Relaxed structures: R-3m RbYS2(10-14) on R-3m RbHoSe2(10-14)

1 cell of RbYS2(10-14) on 1 of RbHoSe2(10-14), with [1-210] along [1-210]; the film is strained by +3.6% and +3.2% in the plane and −1.2% along its normal. The learned potential PET-MAD placed the film on the substrate, for up to three pairs of terminations. DFT then relaxed up to 6 Å on each side of the interface, with the rest of the substrate held and the rest of the film rigid, and the same atoms of each slab alone.

The interface (6 Ho, 13 Rb, 14 S, 12 Se and 7 Y atoms), relaxed in r2SCAN+rVV10:
52
Lattice="4.1762 0 0 0 9.2543 0 0 0 50.4" pbc="T T F"
Rb 2.094 8.978 6.847
Se 0.002 2.468 6.858
Ho 2.086 4.283 7.345
Se 0 6.285 7.307
Se 2.087 4.351 10.104
Rb 0.001 1.654 10.174
Ho 4.174 6.362 10.191
Se 2.087 8.289 10.399
Se 0 6.275 13.101
Rb 2.088 3.6 13.321
Ho 2.088 8.228 13.321
Se 0 0.926 13.542
Se 2.088 8.159 16.188
Ho 0 0.858 16.408
Rb 0 5.485 16.408
Se 2.088 2.811 16.629
Se 4.173 0.8 19.281
Ho 2.084 2.752 19.498
Rb 2.084 7.369 19.483
Se 4.172 4.695 19.737
Se 2.081 2.691 22.381
Rb 4.169 0.006 22.6
Ho 4.169 4.643 22.624
Se 2.08 6.595 22.773
S 4.167 4.669 25.376
Rb 2.084 1.889 25.621
Y 2.077 6.54 25.639
S 4.165 8.414 25.83
S 2.073 6.55 28.384
Rb 4.154 3.807 28.561
Y 4.161 8.433 28.574
S 2.071 1.055 28.779
S 4.161 8.447 31.326
Y 2.072 1.077 31.525
Rb 2.071 5.707 31.529
S 4.159 2.963 31.731
S 2.073 1.092 34.277
Y 4.16 2.975 34.477
Rb 4.159 7.606 34.481
S 2.071 4.862 34.683
S 4.161 2.99 37.229
Rb 2.071 0.25 37.432
Y 2.072 4.874 37.428
S 4.159 6.76 37.634
S 2.072 4.882 40.212
Rb 4.16 2.195 40.403
Y 4.159 6.729 40.403
S 2.07 8.642 40.489
S 4.161 6.882 43.141
Y 2.069 8.802 43.107
S 4.159 1.263 43.511
Rb 2.075 4.127 43.54

The strained slab of R-3m RbYS2(10-14) alone (7 Rb, 14 S and 7 Y atoms), relaxed in r2SCAN+rVV10:
28
Lattice="4.1762 0 0 0 9.2543 0 0 0 32" pbc="T T F"
Rb 2.077 1.819 6.934
S 4.159 4.706 6.968
S 4.157 8.339 7.342
Y 2.073 6.419 7.374
S 2.073 6.575 9.995
Rb 4.169 3.775 10.087
Y 4.155 8.487 10.081
S 2.071 1.082 10.273
S 4.159 8.457 12.852
Y 2.07 1.086 13.051
Rb 2.069 5.716 13.056
S 4.157 2.973 13.257
S 2.071 1.101 15.804
Y 4.158 2.985 16.003
Rb 4.157 7.615 16.007
S 2.069 4.871 16.209
S 4.159 2.999 18.755
Rb 2.069 0.259 18.959
Y 2.07 4.883 18.954
S 4.157 6.77 19.16
S 2.07 4.891 21.738
Rb 4.158 2.204 21.93
Y 4.157 6.738 21.929
S 2.068 8.651 22.015
Y 2.067 8.811 24.634
S 4.159 6.891 24.668
S 4.157 1.272 25.037
Rb 2.073 4.136 25.067
